Relaxed structures: Fm-3m ErAs(100) on Fm-3m Co2FeGa(110)

4 cells of ErAs(100) on 3 of Co2FeGa(110), with [001] along [001]; the film is strained by +4.5% and −1.5% in the plane and −0.2% along its normal. The learned potential PET-MAD placed the film on the substrate, for up to three pairs of terminations. DFT then relaxed up to 6 Å on each side of the interface, with the rest of the substrate held and the rest of the film rigid, and the same atoms of each slab alone.

The interface (20 As, 36 Co, 20 Er, 18 Fe and 18 Ga atoms), relaxed in r2SCAN+rVV10:
112
Lattice="0 5.653 0 -11.9918 0 0 0 0 38.4" pbc="T T F"
Ga -9.993 0 7.162
Ga -5.996 0 7.162
Ga -1.999 0 7.162
Co -7.994 1.413 7.162
Co -3.997 1.413 7.162
Co 0 1.413 7.162
Fe -9.993 2.827 7.162
Fe -5.996 2.827 7.162
Fe -1.999 2.827 7.162
Co -7.994 4.24 7.162
Co -3.997 4.24 7.162
Co 0 4.24 7.162
Fe -7.994 0 9.161
Fe -3.997 0 9.161
Fe 0 0 9.161
Co -9.993 1.413 9.161
Co -5.996 1.413 9.161
Co -1.999 1.413 9.161
Ga -7.994 2.827 9.161
Ga -3.997 2.827 9.161
Ga 0 2.827 9.161
Co -9.993 4.24 9.161
Co -5.996 4.24 9.161
Co -1.999 4.24 9.161
Ga -9.993 0 11.159
Ga -5.996 0 11.159
Ga -1.999 0 11.159
Co -7.994 1.413 11.159
Co -3.997 1.413 11.159
Co 0 1.413 11.159
Fe -9.993 2.827 11.159
Fe -5.996 2.827 11.159
Fe -1.999 2.827 11.159
Co -7.994 4.24 11.159
Co -3.997 4.24 11.159
Co 0 4.24 11.159
Fe -11.989 0.005 13.148
Co -5.997 1.408 13.142
Co -1.998 4.245 13.141
Fe -7.998 5.647 13.147
Fe -3.998 0 13.151
Co -9.993 1.413 13.169
Co -1.999 1.419 13.17
Ga -11.988 2.831 13.16
Ga -7.998 2.822 13.159
Ga -3.998 2.827 13.162
Co -9.993 4.24 13.17
Co -5.995 4.234 13.17
Ga -5.998 0.042 15.139
Fe -5.994 2.789 15.148
Fe -2.002 2.867 15.147
Ga -1.998 5.608 15.136
Ga -9.994 0.001 15.174
Co -8.003 1.387 15.17
Co -3.986 1.402 15.178
Co -0.008 1.414 15.164
Fe -9.994 2.825 15.195
Co -7.989 4.238 15.162
Co -11.984 4.264 15.174
Co -4.009 4.252 15.179
Co -2.014 1.427 17.004
Co -5.983 4.225 17.016
Fe -11.984 0.007 17.139
Ga -7.984 2.809 17.116
Ga -0.015 2.838 17.121
Fe -8.003 5.649 17.131
Fe -4.003 0.003 17.16
Co -10.001 1.393 17.227
Ga -3.997 2.824 17.166
Co -9.985 4.257 17.219
Co -5.995 1.386 17.304
Co -2.004 4.273 17.316
As -11.397 1.339 19.473
As -8.516 4.304 19.462
Er -2.42 1.427 19.65
As -5.428 1.371 19.651
Er -8.413 1.455 19.734
Er -11.503 4.188 19.738
Er -5.497 4.213 19.66
As -2.488 4.267 19.67
Er -11.448 1.396 22.478
As -8.465 1.42 22.503
Er -5.449 1.404 22.476
As -2.444 1.41 22.48
As -11.446 4.222 22.505
Er -8.464 4.245 22.479
As -5.478 4.231 22.482
Er -2.47 4.236 22.48
As -11.455 1.407 25.325
Er -8.457 1.407 25.325
As -5.459 1.407 25.325
Er -2.461 1.407 25.325
Er -11.455 4.234 25.325
As -8.457 4.234 25.325
Er -5.459 4.234 25.325
As -2.461 4.234 25.325
Er -11.454 1.41 28.236
As -8.46 1.411 28.204
Er -5.458 1.41 28.236
As -2.465 1.411 28.204
As -11.458 4.237 28.204
Er -8.456 4.236 28.236
As -5.462 4.237 28.204
Er -2.461 4.236 28.236
Er -8.461 1.412 31.026
Er -2.465 1.412 31.026
Er -11.459 4.238 31.026
Er -5.463 4.238 31.026
As -11.457 1.412 31.172
As -5.461 1.412 31.172
As -8.459 4.238 31.172
As -2.463 4.238 31.172

The strained slab of Fm-3m ErAs(100) alone (20 As and 20 Er atoms), relaxed in r2SCAN+rVV10:
40
Lattice="0 5.653 0 -11.9918 0 0 0 0 25.6" pbc="T T F"
As -11.456 1.405 7.038
As -5.46 1.405 7.038
As -8.457 4.231 7.038
As -2.462 4.231 7.038
Er -8.458 1.405 7.201
Er -2.462 1.405 7.2
Er -11.457 4.231 7.201
Er -5.461 4.231 7.2
Er -11.456 1.405 9.933
Er -5.46 1.405 9.933
Er -8.458 4.231 9.933
Er -2.462 4.231 9.933
As -8.458 1.405 9.965
As -2.462 1.405 9.965
As -11.456 4.231 9.965
As -5.46 4.231 9.965
As -11.455 1.404 12.8
Er -8.457 1.404 12.8
As -5.46 1.404 12.8
Er -2.462 1.404 12.8
Er -11.455 4.231 12.8
As -8.457 4.231 12.8
Er -5.46 4.231 12.8
As -2.462 4.231 12.8
Er -11.455 1.407 15.712
As -8.461 1.408 15.68
Er -5.459 1.407 15.712
As -2.465 1.408 15.68
As -11.459 4.235 15.68
Er -8.457 4.233 15.712
As -5.463 4.235 15.68
Er -2.461 4.233 15.712
Er -8.462 1.409 18.502
Er -2.466 1.409 18.502
Er -11.46 4.235 18.502
Er -5.464 4.235 18.502
As -11.457 1.409 18.647
As -5.461 1.409 18.647
As -8.459 4.235 18.647
As -2.463 4.235 18.647
